Relaxed structures from a DFT study of these cases:
- a 2-atom Fe cluster on bare TiN(100)
- a single Fe adatom on bare TiN(100)
- a 3-atom Fe cluster on bare TiN(100)
- a 4-atom Fe cluster on bare TiN(100)
- a 5-atom Fe cluster on bare TiN(100)
- a 6-atom Fe cluster on bare TiN(100)

They can include metastable forms and reference structures, such as a clean host or a free molecule. Learned potentials proposed many of the starting structures, and made any amorphous part.

A slab (FeN52Ti52, net moment 2.7 μB), relaxed in r2SCAN+rVV10 with the first 52 atoms held:
105
Lattice="10.77 0 0 0 10.77 0 0 0 24.9" pbc="T T F"
N 0 0 2
Ti 2.071 0.414 2
N 4.142 0.828 2
Ti 6.214 1.243 2
N 8.285 1.657 2
Ti 10.356 2.071 2
N 1.657 2.485 2
Ti 3.728 2.9 2
N 5.799 3.314 2
Ti 7.87 3.728 2
N 9.942 4.142 2
Ti 1.243 4.556 2
N 3.314 4.971 2
Ti 5.385 5.385 2
N 7.456 5.799 2
Ti 9.527 6.214 2
N 0.828 6.628 2
Ti 2.9 7.042 2
N 4.971 7.456 2
Ti 7.042 7.87 2
N 9.113 8.285 2
Ti 0.414 8.699 2
N 2.485 9.113 2
Ti 4.556 9.527 2
N 6.628 9.942 2
Ti 8.699 10.356 2
Ti 0 0 4.112
N 2.071 0.414 4.112
Ti 4.142 0.828 4.112
N 6.214 1.243 4.112
Ti 8.285 1.657 4.112
N 10.356 2.071 4.112
Ti 1.657 2.485 4.112
N 3.728 2.9 4.112
Ti 5.799 3.314 4.112
N 7.87 3.728 4.112
Ti 9.942 4.142 4.112
N 1.243 4.556 4.112
Ti 3.314 4.971 4.112
N 5.385 5.385 4.112
Ti 7.456 5.799 4.112
N 9.527 6.214 4.112
Ti 0.828 6.628 4.112
N 2.9 7.042 4.112
Ti 4.971 7.456 4.112
N 7.042 7.87 4.112
Ti 9.113 8.285 4.112
N 0.414 8.699 4.112
Ti 2.485 9.113 4.112
N 4.556 9.527 4.112
Ti 6.628 9.942 4.112
N 8.699 10.356 4.112
Ti 2.068 0.414 6.223
N 4.143 0.83 6.239
Ti 6.223 1.236 6.23
Ti 10.35 2.062 6.23
N 1.656 2.485 6.24
Ti 3.728 2.901 6.223
N 5.799 3.313 6.24
Ti 7.871 3.725 6.223
N 9.943 4.142 6.239
Ti 1.244 4.556 6.223
N 3.314 4.971 6.236
Ti 5.383 5.385 6.223
N 7.455 5.8 6.24
Ti 9.527 6.216 6.223
N 0.829 6.629 6.239
Ti 2.9 7.04 6.223
N 4.972 7.456 6.24
Ti 7.048 7.88 6.23
Ti 0.405 8.705 6.23
N 2.485 9.112 6.24
Ti 4.559 9.528 6.223
N 0.001 0 6.256
N 8.284 1.658 6.256
N 9.113 8.284 6.256
N 6.627 9.941 6.256
Ti 8.699 10.356 6.28
Ti 4.134 0.836 8.235
Ti 1.659 2.496 8.235
Ti 5.788 3.315 8.235
Ti 9.949 4.151 8.235
Ti 3.314 4.971 8.234
Ti 7.449 5.791 8.235
Ti 0.839 6.626 8.235
Ti 4.969 7.445 8.235
Ti 2.494 9.105 8.235
Ti 0.052 0.008 8.297
Ti 8.277 1.709 8.297
Ti 9.122 8.233 8.297
Ti 6.576 9.933 8.297
N 8.699 10.356 8.306
N 2.074 0.417 8.398
N 6.195 1.255 8.369
N 10.368 2.09 8.37
N 3.728 2.903 8.389
N 7.868 3.731 8.398
N 1.246 4.556 8.389
N 5.382 5.385 8.389
N 9.53 6.21 8.398
N 2.9 7.039 8.389
N 7.03 7.852 8.369
N 0.433 8.687 8.37
N 4.553 9.525 8.398
Fe 8.698 10.356 10.165

A slab (FeN52Ti52, net moment 2.8 μB), relaxed in RPBE with the first 52 atoms held:
105
Lattice="10.77 0 0 0 10.77 0 0 0 24.9" pbc="T T F"
N 0 0 2
Ti 2.071 0.414 2
N 4.142 0.828 2
Ti 6.214 1.243 2
N 8.285 1.657 2
Ti 10.356 2.071 2
N 1.657 2.485 2
Ti 3.728 2.9 2
N 5.799 3.314 2
Ti 7.87 3.728 2
N 9.942 4.142 2
Ti 1.243 4.556 2
N 3.314 4.971 2
Ti 5.385 5.385 2
N 7.456 5.799 2
Ti 9.527 6.214 2
N 0.828 6.628 2
Ti 2.9 7.042 2
N 4.971 7.456 2
Ti 7.042 7.87 2
N 9.113 8.285 2
Ti 0.414 8.699 2
N 2.485 9.113 2
Ti 4.556 9.527 2
N 6.628 9.942 2
Ti 8.699 10.356 2
Ti 0 0 4.112
N 2.071 0.414 4.112
Ti 4.142 0.828 4.112
N 6.214 1.243 4.112
Ti 8.285 1.657 4.112
N 10.356 2.071 4.112
Ti 1.657 2.485 4.112
N 3.728 2.9 4.112
Ti 5.799 3.314 4.112
N 7.87 3.728 4.112
Ti 9.942 4.142 4.112
N 1.243 4.556 4.112
Ti 3.314 4.971 4.112
N 5.385 5.385 4.112
Ti 7.456 5.799 4.112
N 9.527 6.214 4.112
Ti 0.828 6.628 4.112
N 2.9 7.042 4.112
Ti 4.971 7.456 4.112
N 7.042 7.87 4.112
Ti 9.113 8.285 4.112
N 0.414 8.699 4.112
Ti 2.485 9.113 4.112
N 4.556 9.527 4.112
Ti 6.628 9.942 4.112
N 8.699 10.356 4.112
N 0.001 0 6.298
Ti 2.068 0.414 6.269
N 4.143 0.829 6.278
Ti 6.222 1.237 6.278
N 8.285 1.658 6.298
Ti 10.35 2.062 6.278
N 1.656 2.486 6.278
Ti 3.728 2.901 6.269
N 5.799 3.313 6.278
Ti 7.871 3.725 6.269
N 9.942 4.142 6.278
Ti 1.244 4.557 6.269
N 3.314 4.971 6.274
Ti 5.383 5.385 6.269
N 7.455 5.8 6.278
Ti 9.527 6.216 6.269
N 0.829 6.629 6.278
Ti 2.9 7.04 6.269
N 4.972 7.456 6.278
Ti 7.047 7.879 6.278
N 9.113 8.284 6.298
Ti 0.405 8.704 6.278
N 2.485 9.112 6.278
Ti 4.56 9.528 6.269
N 6.627 9.941 6.298
Ti 8.699 10.356 6.328
Ti 4.135 0.836 8.303
Ti 1.658 2.495 8.303
Ti 5.789 3.315 8.303
Ti 9.949 4.149 8.303
Ti 3.314 4.971 8.301
Ti 7.449 5.792 8.303
Ti 0.838 6.626 8.303
Ti 4.969 7.446 8.303
Ti 2.493 9.106 8.303
Ti 0.049 0.008 8.368
Ti 8.277 1.706 8.368
Ti 9.121 8.236 8.368
Ti 6.579 9.934 8.368
N 8.699 10.356 8.388
N 2.075 0.417 8.487
N 6.196 1.254 8.46
N 10.367 2.089 8.46
N 3.728 2.903 8.478
N 7.868 3.732 8.487
N 1.246 4.557 8.478
N 5.382 5.385 8.478
N 9.53 6.209 8.487
N 2.9 7.039 8.478
N 7.03 7.853 8.46
N 0.432 8.687 8.46
N 4.553 9.525 8.487
Fe 8.698 10.356 10.256

A slab (Fe2N52Ti52, net moment 6 μB), relaxed in r2SCAN+rVV10 with the first 52 atoms held:
106
Lattice="10.77 0 0 0 10.77 0 0 0 24.9" pbc="T T F"
N 0 0 2
Ti 2.071 0.414 2
N 4.142 0.828 2
Ti 6.214 1.243 2
N 8.285 1.657 2
Ti 10.356 2.071 2
N 1.657 2.485 2
Ti 3.728 2.9 2
N 5.799 3.314 2
Ti 7.87 3.728 2
N 9.942 4.142 2
Ti 1.243 4.556 2
N 3.314 4.971 2
Ti 5.385 5.385 2
N 7.456 5.799 2
Ti 9.527 6.214 2
N 0.828 6.628 2
Ti 2.9 7.042 2
N 4.971 7.456 2
Ti 7.042 7.87 2
N 9.113 8.285 2
Ti 0.414 8.699 2
N 2.485 9.113 2
Ti 4.556 9.527 2
N 6.628 9.942 2
Ti 8.699 10.356 2
Ti 0 0 4.112
N 2.071 0.414 4.112
Ti 4.142 0.828 4.112
N 6.214 1.243 4.112
Ti 8.285 1.657 4.112
N 10.356 2.071 4.112
Ti 1.657 2.485 4.112
N 3.728 2.9 4.112
Ti 5.799 3.314 4.112
N 7.87 3.728 4.112
Ti 9.942 4.142 4.112
N 1.243 4.556 4.112
Ti 3.314 4.971 4.112
N 5.385 5.385 4.112
Ti 7.456 5.799 4.112
N 9.527 6.214 4.112
Ti 0.828 6.628 4.112
N 2.9 7.042 4.112
Ti 4.971 7.456 4.112
N 7.042 7.87 4.112
Ti 9.113 8.285 4.112
N 0.414 8.699 4.112
Ti 2.485 9.113 4.112
N 4.556 9.527 4.112
Ti 6.628 9.942 4.112
N 8.699 10.356 4.112
N 0.003 0.002 6.239
Ti 2.084 0.412 6.225
Ti 6.205 1.233 6.221
N 8.287 1.661 6.235
Ti 10.363 2.076 6.219
N 1.659 2.483 6.237
Ti 3.726 2.894 6.215
N 5.799 3.314 6.239
Ti 7.873 3.734 6.215
N 9.94 4.145 6.237
Ti 1.236 4.551 6.219
N 3.312 4.967 6.235
Ti 5.394 5.395 6.221
Ti 9.514 6.216 6.225
N 0.825 6.626 6.238
Ti 2.902 7.046 6.22
N 4.966 7.453 6.245
Ti 0.414 8.699 6.214
N 6.632 9.945 6.245
Ti 8.696 10.352 6.22
N 4.144 0.826 6.265
N 7.454 5.801 6.265
Ti 7.033 7.875 6.287
N 9.113 8.285 6.26
N 2.485 9.113 6.26
Ti 4.565 9.523 6.287
Ti 10.769 0.016 8.233
Ti 8.301 1.685 8.228
Ti 1.649 2.484 8.236
Ti 5.799 3.314 8.234
Ti 9.95 4.144 8.236
Ti 3.298 4.942 8.228
Ti 0.83 6.612 8.233
Ti 4.132 0.87 8.302
Ti 7.467 5.758 8.303
Ti 4.897 7.376 8.301
N 7.064 7.878 8.334
Ti 9.165 8.294 8.28
Ti 2.433 9.104 8.28
N 4.535 9.52 8.334
Ti 6.701 10.022 8.301
N 2.063 0.42 8.381
N 6.235 1.27 8.362
N 10.362 2.077 8.386
N 3.725 2.895 8.394
N 7.874 3.733 8.394
N 1.236 4.551 8.386
N 5.363 5.358 8.362
N 9.536 6.207 8.381
N 2.877 7.014 8.374
N 0.414 8.699 8.405
N 8.721 10.383 8.374
Fe 6.715 7.841 10.168
Fe 4.886 9.557 10.168

A slab (Fe2N52Ti52, net moment 5.1 μB), relaxed in r2SCAN+rVV10 with the first 52 atoms held:
106
Lattice="10.77 0 0 0 10.77 0 0 0 24.9" pbc="T T F"
N 0 0 2
Ti 2.071 0.414 2
N 4.142 0.828 2
Ti 6.214 1.243 2
N 8.285 1.657 2
Ti 10.356 2.071 2
N 1.657 2.485 2
Ti 3.728 2.9 2
N 5.799 3.314 2
Ti 7.87 3.728 2
N 9.942 4.142 2
Ti 1.243 4.556 2
N 3.314 4.971 2
Ti 5.385 5.385 2
N 7.456 5.799 2
Ti 9.527 6.214 2
N 0.828 6.628 2
Ti 2.9 7.042 2
N 4.971 7.456 2
Ti 7.042 7.87 2
N 9.113 8.285 2
Ti 0.414 8.699 2
N 2.485 9.113 2
Ti 4.556 9.527 2
N 6.628 9.942 2
Ti 8.699 10.356 2
Ti 0 0 4.112
N 2.071 0.414 4.112
Ti 4.142 0.828 4.112
N 6.214 1.243 4.112
Ti 8.285 1.657 4.112
N 10.356 2.071 4.112
Ti 1.657 2.485 4.112
N 3.728 2.9 4.112
Ti 5.799 3.314 4.112
N 7.87 3.728 4.112
Ti 9.942 4.142 4.112
N 1.243 4.556 4.112
Ti 3.314 4.971 4.112
N 5.385 5.385 4.112
Ti 7.456 5.799 4.112
N 9.527 6.214 4.112
Ti 0.828 6.628 4.112
N 2.9 7.042 4.112
Ti 4.971 7.456 4.112
N 7.042 7.87 4.112
Ti 9.113 8.285 4.112
N 0.414 8.699 4.112
Ti 2.485 9.113 4.112
N 4.556 9.527 4.112
Ti 6.628 9.942 4.112
N 8.699 10.356 4.112
N 10.768 -0.001 6.235
Ti 2.067 0.421 6.216
N 4.141 0.83 6.238
Ti 6.213 1.243 6.222
N 8.287 1.656 6.238
Ti 10.361 2.065 6.216
N 1.659 2.487 6.235
Ti 3.729 2.909 6.223
Ti 7.866 3.733 6.218
N 9.945 4.14 6.235
Ti 1.248 4.554 6.217
Ti 9.514 6.219 6.22
N 0.829 6.628 6.238
Ti 2.912 7.037 6.219
Ti 0.409 8.701 6.216
N 2.482 9.116 6.235
Ti 4.562 9.522 6.219
Ti 8.697 10.346 6.221
N 5.799 3.314 6.253
N 3.317 4.973 6.256
Ti 5.393 5.397 6.288
N 7.46 5.795 6.253
N 4.968 7.461 6.252
Ti 7.036 7.86 6.283
N 9.111 8.283 6.255
N 6.628 9.942 6.254
Ti -0.001 0.01 8.233
Ti 4.126 0.826 8.232
Ti 8.302 1.659 8.232
Ti 1.658 2.475 8.233
Ti 9.974 4.126 8.229
Ti 0.828 6.628 8.232
Ti 2.453 9.13 8.228
Ti 5.807 3.253 8.264
Ti 3.26 4.954 8.272
Ti 7.545 5.723 8.32
Ti 4.883 7.534 8.32
Ti 9.166 8.302 8.27
Ti 6.621 10.002 8.265
N 2.066 0.421 8.384
N 6.214 1.243 8.408
N 10.362 2.065 8.384
N 3.721 2.892 8.383
N 7.898 3.705 8.369
N 1.244 4.552 8.396
N 5.37 5.35 8.363
N 9.553 6.195 8.368
N 2.873 7.061 8.366
N 7.057 7.906 8.362
N 0.413 8.704 8.394
N 4.53 9.551 8.37
N 8.707 10.363 8.383
Fe 5.471 5.759 10.164
Fe 6.953 7.498 10.165

A slab (Fe2N52Ti52, net moment 4.9 μB), relaxed in RPBE with the first 52 atoms held:
106
Lattice="10.77 0 0 0 10.77 0 0 0 24.9" pbc="T T F"
N 0 0 2
Ti 2.071 0.414 2
N 4.142 0.828 2
Ti 6.214 1.243 2
N 8.285 1.657 2
Ti 10.356 2.071 2
N 1.657 2.485 2
Ti 3.728 2.9 2
N 5.799 3.314 2
Ti 7.87 3.728 2
N 9.942 4.142 2
Ti 1.243 4.556 2
N 3.314 4.971 2
Ti 5.385 5.385 2
N 7.456 5.799 2
Ti 9.527 6.214 2
N 0.828 6.628 2
Ti 2.9 7.042 2
N 4.971 7.456 2
Ti 7.042 7.87 2
N 9.113 8.285 2
Ti 0.414 8.699 2
N 2.485 9.113 2
Ti 4.556 9.527 2
N 6.628 9.942 2
Ti 8.699 10.356 2
Ti 0 0 4.112
N 2.071 0.414 4.112
Ti 4.142 0.828 4.112
N 6.214 1.243 4.112
Ti 8.285 1.657 4.112
N 10.356 2.071 4.112
Ti 1.657 2.485 4.112
N 3.728 2.9 4.112
Ti 5.799 3.314 4.112
N 7.87 3.728 4.112
Ti 9.942 4.142 4.112
N 1.243 4.556 4.112
Ti 3.314 4.971 4.112
N 5.385 5.385 4.112
Ti 7.456 5.799 4.112
N 9.527 6.214 4.112
Ti 0.828 6.628 4.112
N 2.9 7.042 4.112
Ti 4.971 7.456 4.112
N 7.042 7.87 4.112
Ti 9.113 8.285 4.112
N 0.414 8.699 4.112
Ti 2.485 9.113 4.112
N 4.556 9.527 4.112
Ti 6.628 9.942 4.112
N 8.699 10.356 4.112
N 0.001 0.001 6.275
Ti 2.079 0.413 6.27
N 4.145 0.824 6.293
Ti 6.21 1.232 6.264
N 8.287 1.661 6.273
Ti 10.361 2.075 6.261
N 1.658 2.484 6.272
Ti 3.725 2.893 6.262
N 5.799 3.314 6.275
Ti 7.873 3.734 6.262
N 9.941 4.144 6.272
Ti 1.237 4.553 6.261
N 3.312 4.967 6.273
Ti 5.388 5.396 6.264
N 7.454 5.803 6.293
Ti 9.519 6.215 6.27
N 0.828 6.626 6.275
Ti 2.905 7.047 6.265
N 4.968 7.453 6.299
Ti 7.03 7.879 6.344
N 9.112 8.285 6.293
Ti 0.414 8.699 6.268
N 2.486 9.113 6.293
Ti 4.568 9.518 6.344
N 6.63 9.945 6.299
Ti 8.694 10.351 6.265
Ti 10.768 0.015 8.299
Ti 4.125 0.877 8.332
Ti 8.302 1.688 8.296
Ti 1.648 2.484 8.299
Ti 5.799 3.314 8.296
Ti 9.951 4.144 8.299
Ti 3.296 4.939 8.296
Ti 7.473 5.75 8.332
Ti 0.831 6.612 8.299
Ti 9.171 8.287 8.332
Ti 2.428 9.111 8.331
Ti 4.903 7.362 8.399
Ti 6.696 10.036 8.399
N 2.064 0.421 8.475
N 6.229 1.269 8.46
N 10.362 2.077 8.473
N 3.723 2.9 8.483
N 7.875 3.727 8.483
N 1.237 4.551 8.473
N 5.37 5.358 8.46
N 9.534 6.206 8.475
N 2.878 7.015 8.461
N 7.072 7.853 8.455
N 0.414 8.699 8.497
N 4.527 9.544 8.455
N 8.721 10.383 8.461
Fe 6.692 8.058 10.278
Fe 4.912 9.336 10.277

A slab (Fe3N52Ti52, net moment 8.4 μB), relaxed in r2SCAN+rVV10 with the first 52 atoms held:
107
Lattice="10.77 0 0 0 10.77 0 0 0 24.9" pbc="T T F"
N 0 0 2
Ti 2.071 0.414 2
N 4.142 0.828 2
Ti 6.214 1.243 2
N 8.285 1.657 2
Ti 10.356 2.071 2
N 1.657 2.485 2
Ti 3.728 2.9 2
N 5.799 3.314 2
Ti 7.87 3.728 2
N 9.942 4.142 2
Ti 1.243 4.556 2
N 3.314 4.971 2
Ti 5.385 5.385 2
N 7.456 5.799 2
Ti 9.527 6.214 2
N 0.828 6.628 2
Ti 2.9 7.042 2
N 4.971 7.456 2
Ti 7.042 7.87 2
N 9.113 8.285 2
Ti 0.414 8.699 2
N 2.485 9.113 2
Ti 4.556 9.527 2
N 6.628 9.942 2
Ti 8.699 10.356 2
Ti 0 0 4.112
N 2.071 0.414 4.112
Ti 4.142 0.828 4.112
N 6.214 1.243 4.112
Ti 8.285 1.657 4.112
N 10.356 2.071 4.112
Ti 1.657 2.485 4.112
N 3.728 2.9 4.112
Ti 5.799 3.314 4.112
N 7.87 3.728 4.112
Ti 9.942 4.142 4.112
N 1.243 4.556 4.112
Ti 3.314 4.971 4.112
N 5.385 5.385 4.112
Ti 7.456 5.799 4.112
N 9.527 6.214 4.112
Ti 0.828 6.628 4.112
N 2.9 7.042 4.112
Ti 4.971 7.456 4.112
N 7.042 7.87 4.112
Ti 9.113 8.285 4.112
N 0.414 8.699 4.112
Ti 2.485 9.113 4.112
N 4.556 9.527 4.112
Ti 6.628 9.942 4.112
N 8.699 10.356 4.112
N 4.142 0.834 6.244
Ti 10.355 2.07 6.227
N 1.654 2.485 6.247
Ti 3.727 2.894 6.201
N 5.802 3.314 6.247
Ti 7.873 3.721 6.221
N 9.941 4.141 6.234
Ti 1.237 4.559 6.214
N 3.312 4.974 6.233
Ti 5.389 5.387 6.214
N 7.458 5.799 6.235
Ti 9.525 6.209 6.216
N 0.827 6.628 6.235
Ti 2.9 7.059 6.217
N 4.971 7.454 6.248
Ti 7.035 7.878 6.219
N 9.116 8.283 6.238
Ti 0.424 8.702 6.222
Ti 8.692 10.358 6.225
Ti 2.083 0.401 6.268
Ti 6.209 1.228 6.271
N 8.283 1.654 6.25
N 2.484 9.111 6.258
Ti 4.557 9.53 6.279
N 6.631 9.937 6.259
N 0 10.768 6.25
Ti 9.933 4.149 8.234
Ti 3.302 4.975 8.224
Ti 7.474 5.8 8.232
Ti 0.818 6.605 8.232
Ti 9.134 8.263 8.233
Ti 4.12 0.95 8.327
Ti 8.327 1.676 8.252
Ti 1.625 2.533 8.253
N 3.716 2.947 8.325
Ti 5.806 3.373 8.252
Ti 4.985 7.377 8.258
Ti 2.433 9.041 8.33
N 4.568 9.472 8.305
Ti 6.707 9.888 8.331
Ti 10.726 10.759 8.25
N 2.047 0.435 8.411
N 6.229 1.27 8.412
N 10.353 2.076 8.398
N 7.879 3.732 8.386
N 1.237 4.561 8.389
N 5.389 5.377 8.399
N 9.528 6.205 8.385
N 2.89 7.025 8.381
N 7.059 7.85 8.38
N 0.403 8.679 8.38
N 8.714 10.343 8.391
Fe 4.513 9.732 10.126
Fe 2.645 0.264 10.246
Fe 5.747 0.875 10.247

A slab (Fe3N52Ti52, net moment 8.4 μB), relaxed in r2SCAN+rVV10 with the first 52 atoms held:
107
Lattice="10.77 0 0 0 10.77 0 0 0 24.9" pbc="T T F"
N 0 0 2
Ti 2.071 0.414 2
N 4.142 0.828 2
Ti 6.214 1.243 2
N 8.285 1.657 2
Ti 10.356 2.071 2
N 1.657 2.485 2
Ti 3.728 2.9 2
N 5.799 3.314 2
Ti 7.87 3.728 2
N 9.942 4.142 2
Ti 1.243 4.556 2
N 3.314 4.971 2
Ti 5.385 5.385 2
N 7.456 5.799 2
Ti 9.527 6.214 2
N 0.828 6.628 2
Ti 2.9 7.042 2
N 4.971 7.456 2
Ti 7.042 7.87 2
N 9.113 8.285 2
Ti 0.414 8.699 2
N 2.485 9.113 2
Ti 4.556 9.527 2
N 6.628 9.942 2
Ti 8.699 10.356 2
Ti 0 0 4.112
N 2.071 0.414 4.112
Ti 4.142 0.828 4.112
N 6.214 1.243 4.112
Ti 8.285 1.657 4.112
N 10.356 2.071 4.112
Ti 1.657 2.485 4.112
N 3.728 2.9 4.112
Ti 5.799 3.314 4.112
N 7.87 3.728 4.112
Ti 9.942 4.142 4.112
N 1.243 4.556 4.112
Ti 3.314 4.971 4.112
N 5.385 5.385 4.112
Ti 7.456 5.799 4.112
N 9.527 6.214 4.112
Ti 0.828 6.628 4.112
N 2.9 7.042 4.112
Ti 4.971 7.456 4.112
N 7.042 7.87 4.112
Ti 9.113 8.285 4.112
N 0.414 8.699 4.112
Ti 2.485 9.113 4.112
N 4.556 9.527 4.112
Ti 6.628 9.942 4.112
N 8.699 10.356 4.112
Ti 2.064 0.422 6.219
N 4.145 0.827 6.238
Ti 6.223 1.246 6.221
Ti 3.721 2.902 6.225
N 5.8 3.312 6.25
N 9.941 4.148 6.243
Ti 5.384 5.384 6.228
N 7.453 5.799 6.247
Ti 9.526 6.208 6.201
N 0.831 6.628 6.247
Ti 2.903 7.035 6.221
N 4.97 7.455 6.234
Ti 7.036 7.872 6.214
N 9.111 8.288 6.234
Ti 0.418 8.701 6.214
N 2.487 9.113 6.235
Ti 4.555 9.522 6.217
N 6.626 9.942 6.235
Ti 8.699 10.373 6.217
N 0 10.768 6.248
N 8.283 1.655 6.258
Ti 10.356 2.074 6.28
N 1.66 2.481 6.259
Ti 7.882 3.715 6.268
Ti 1.238 4.542 6.27
N 3.312 4.968 6.25
Ti 4.163 0.807 8.233
Ti 4.962 7.463 8.234
Ti 9.101 8.289 8.224
Ti 2.503 9.114 8.232
Ti 6.617 9.919 8.232
Ti 8.232 1.585 8.329
N 10.367 2.015 8.304
Ti 1.737 2.432 8.33
Ti 5.755 3.303 8.25
Ti 9.919 4.264 8.327
Ti 3.356 4.99 8.252
Ti 7.424 5.847 8.254
N 9.516 6.261 8.324
Ti 0.836 6.687 8.252
Ti 0.014 10.691 8.259
N 2.088 0.394 8.379
N 6.203 1.223 8.38
N 3.743 2.887 8.391
N 7.846 3.748 8.409
N 1.258 4.584 8.411
N 5.382 5.39 8.398
N 2.908 7.046 8.386
N 7.036 7.875 8.389
N 0.419 8.691 8.399
N 4.557 9.519 8.385
N 8.689 10.339 8.38
Fe 10.312 2.273 10.125
Fe 8.45 3.584 10.245
Fe 0.776 4.185 10.247

A slab (Fe3N52Ti52, net moment 7.4 μB), relaxed in RPBE with the first 52 atoms held:
107
Lattice="10.77 0 0 0 10.77 0 0 0 24.9" pbc="T T F"
N 0 0 2
Ti 2.071 0.414 2
N 4.142 0.828 2
Ti 6.214 1.243 2
N 8.285 1.657 2
Ti 10.356 2.071 2
N 1.657 2.485 2
Ti 3.728 2.9 2
N 5.799 3.314 2
Ti 7.87 3.728 2
N 9.942 4.142 2
Ti 1.243 4.556 2
N 3.314 4.971 2
Ti 5.385 5.385 2
N 7.456 5.799 2
Ti 9.527 6.214 2
N 0.828 6.628 2
Ti 2.9 7.042 2
N 4.971 7.456 2
Ti 7.042 7.87 2
N 9.113 8.285 2
Ti 0.414 8.699 2
N 2.485 9.113 2
Ti 4.556 9.527 2
N 6.628 9.942 2
Ti 8.699 10.356 2
Ti 0 0 4.112
N 2.071 0.414 4.112
Ti 4.142 0.828 4.112
N 6.214 1.243 4.112
Ti 8.285 1.657 4.112
N 10.356 2.071 4.112
Ti 1.657 2.485 4.112
N 3.728 2.9 4.112
Ti 5.799 3.314 4.112
N 7.87 3.728 4.112
Ti 9.942 4.142 4.112
N 1.243 4.556 4.112
Ti 3.314 4.971 4.112
N 5.385 5.385 4.112
Ti 7.456 5.799 4.112
N 9.527 6.214 4.112
Ti 0.828 6.628 4.112
N 2.9 7.042 4.112
Ti 4.971 7.456 4.112
N 7.042 7.87 4.112
Ti 9.113 8.285 4.112
N 0.414 8.699 4.112
Ti 2.485 9.113 4.112
N 4.556 9.527 4.112
Ti 6.628 9.942 4.112
N 8.699 10.356 4.112
Ti 9.526 6.207 6.243
Ti 2.067 0.419 6.263
N 4.145 0.827 6.275
Ti 6.22 1.245 6.267
N 8.282 1.657 6.306
Ti 10.355 2.076 6.322
N 1.662 2.483 6.306
Ti 3.725 2.902 6.273
N 5.8 3.313 6.288
Ti 7.878 3.716 6.32
N 9.941 4.147 6.279
Ti 1.241 4.543 6.322
N 3.313 4.968 6.288
Ti 5.383 5.384 6.274
N 7.452 5.798 6.285
N 0.831 6.627 6.285
Ti 2.903 7.035 6.265
N 4.97 7.455 6.271
Ti 7.036 7.871 6.259
N 9.111 8.287 6.268
Ti 0.419 8.698 6.259
N 2.487 9.112 6.271
Ti 4.556 9.523 6.26
N 6.627 9.941 6.273
Ti 8.698 10.37 6.26
N 0 10.767 6.283
Ti 4.163 0.807 8.3
Ti 5.758 3.306 8.317
Ti 3.353 4.99 8.318
Ti 7.424 5.845 8.318
Ti 0.837 6.683 8.317
Ti 4.964 7.462 8.299
Ti 9.103 8.287 8.286
Ti 2.501 9.112 8.297
Ti 6.618 9.918 8.299
Ti 0.013 10.693 8.317
Ti 8.228 1.586 8.398
N 10.37 2.008 8.377
Ti 1.739 2.435 8.399
Ti 9.919 4.258 8.381
N 9.515 6.259 8.407
N 2.088 0.395 8.469
N 6.203 1.224 8.478
N 3.741 2.889 8.489
N 7.843 3.746 8.543
N 1.262 4.582 8.543
N 5.382 5.391 8.487
N 2.909 7.047 8.475
N 7.036 7.875 8.48
N 0.418 8.69 8.489
N 4.556 9.52 8.473
N 8.689 10.339 8.467
Fe 10.322 2.244 10.207
Fe 8.545 3.615 10.354
Fe 0.666 4.192 10.354

A slab (Fe4N52Ti52, net moment 13.1 μB), relaxed in r2SCAN+rVV10 with the first 52 atoms held:
108
Lattice="10.77 0 0 0 10.77 0 0 0 24.9" pbc="T T F"
N 0 0 2
Ti 2.071 0.414 2
N 4.142 0.828 2
Ti 6.214 1.243 2
N 8.285 1.657 2
Ti 10.356 2.071 2
N 1.657 2.485 2
Ti 3.728 2.9 2
N 5.799 3.314 2
Ti 7.87 3.728 2
N 9.942 4.142 2
Ti 1.243 4.556 2
N 3.314 4.971 2
Ti 5.385 5.385 2
N 7.456 5.799 2
Ti 9.527 6.214 2
N 0.828 6.628 2
Ti 2.9 7.042 2
N 4.971 7.456 2
Ti 7.042 7.87 2
N 9.113 8.285 2
Ti 0.414 8.699 2
N 2.485 9.113 2
Ti 4.556 9.527 2
N 6.628 9.942 2
Ti 8.699 10.356 2
Ti 0 0 4.112
N 2.071 0.414 4.112
Ti 4.142 0.828 4.112
N 6.214 1.243 4.112
Ti 8.285 1.657 4.112
N 10.356 2.071 4.112
Ti 1.657 2.485 4.112
N 3.728 2.9 4.112
Ti 5.799 3.314 4.112
N 7.87 3.728 4.112
Ti 9.942 4.142 4.112
N 1.243 4.556 4.112
Ti 3.314 4.971 4.112
N 5.385 5.385 4.112
Ti 7.456 5.799 4.112
N 9.527 6.214 4.112
Ti 0.828 6.628 4.112
N 2.9 7.042 4.112
Ti 4.971 7.456 4.112
N 7.042 7.87 4.112
Ti 9.113 8.285 4.112
N 0.414 8.699 4.112
Ti 2.485 9.113 4.112
N 4.556 9.527 4.112
Ti 6.628 9.942 4.112
N 8.699 10.356 4.112
N 0 0 6.215
Ti 6.217 1.244 6.223
Ti 3.726 2.898 6.223
N 5.797 3.315 6.237
Ti 7.868 3.723 6.221
N 9.94 4.146 6.248
Ti 1.247 4.549 6.216
N 3.316 4.972 6.237
Ti 5.385 5.385 6.222
N 7.454 5.798 6.237
Ti 9.523 6.221 6.217
N 0.83 6.624 6.248
Ti 2.902 7.047 6.221
N 4.973 7.455 6.237
Ti 7.044 7.872 6.223
Ti 4.553 9.526 6.223
Ti 2.069 0.414 6.252
N 4.144 0.829 6.251
N 8.282 1.659 6.263
Ti 10.354 2.072 6.25
N 1.66 2.486 6.262
N 9.11 8.284 6.262
Ti 0.416 8.698 6.25
N 2.488 9.111 6.263
N 6.626 9.941 6.251
Ti 8.701 10.356 6.253
Ti 5.788 3.328 8.239
Ti 9.923 4.195 8.249
Ti 3.328 4.981 8.237
Ti 7.442 5.788 8.237
Ti 0.847 6.575 8.249
Ti 4.982 7.442 8.239
Ti 0 0 8.272
Ti 4.185 0.843 8.252
Ti 8.225 1.691 8.331
N 10.349 2.1 8.301
Ti 1.697 2.539 8.329
Ti 9.073 8.23 8.329
N 0.421 8.67 8.301
Ti 2.546 9.079 8.33
Ti 6.585 9.927 8.252
N 2.098 0.419 8.36
N 6.209 1.248 8.401
N 3.736 2.907 8.392
N 7.858 3.74 8.381
N 1.25 4.564 8.389
N 5.385 5.385 8.388
N 9.52 6.206 8.389
N 2.912 7.03 8.381
N 7.034 7.863 8.392
N 4.561 9.522 8.401
N 8.672 10.351 8.361
Fe 10.413 1.789 10.198
Fe 0.358 8.98 10.197
Fe 1.504 0.299 10.264
Fe 9.267 10.469 10.265
